Relaxed point defects in NaRbCdTe2 (Cmc21)

Each is one defect in a periodic cell, named by the atoms that it adds and removes. Nearby atoms may have rearranged, and its site needn't be the most stable one. Unless it was free, the lattice is the bulk crystal's, which may come from another functional.

One interstitial H atom (Cd8HNa8Rb8Te16, net moment 1 μB), relaxed in r2SCAN+rVV10 with the lattice free:
41
Lattice="-4.6822 0.0212 -7.4222 -4.6822 -0.0212 7.4222 0 19.8276 -0.0545" pbc="T T T"
Na -4.682 0.51 -7.418
Cd -4.682 8.234 -6.202
Te -4.682 16.702 -5.494
Rb -4.682 3.887 -5.377
Te -4.682 11.018 -5.302
Na -4.682 19.341 -3.777
Na -6.971 9.407 -3.72
Na -2.393 9.407 -3.72
Cd -4.682 12.009 -2.618
Cd -7.001 1.714 -2.482
Cd -2.363 1.714 -2.482
Te -7.107 13.223 -1.801
Te -2.258 13.223 -1.801
Rb -4.682 16.001 -1.76
Te -4.682 3.168 -1.708
Rb -7.147 5.934 -1.67
Rb -2.217 5.934 -1.67
Te -4.682 8.426 -1.578
Te -7.014 18.784 -1.637
Te -2.35 18.784 -1.637
H -4.682 10.524 -1.468
Na -6.934 10.477 -0.122
Na -2.43 10.477 -0.122
Na -4.682 0.512 0.001
Cd -7.024 18.123 1.172
Cd -2.341 18.123 1.172
Cd -4.682 8.087 1.266
Rb -7.001 13.823 1.926
Rb -2.363 13.823 1.926
Te -4.682 16.691 1.928
Rb -4.682 3.887 2.005
Te -7.062 6.727 2.029
Te -2.302 6.727 2.029
Te -7.025 1.064 2.129
Te -2.339 1.064 2.129
Te -4.682 10.909 2.067
Na -4.682 19.348 3.653
Cd -4.682 11.649 4.85
Te -4.682 3.083 5.704
Rb -4.682 16.026 5.654
Te -4.682 8.9 5.841
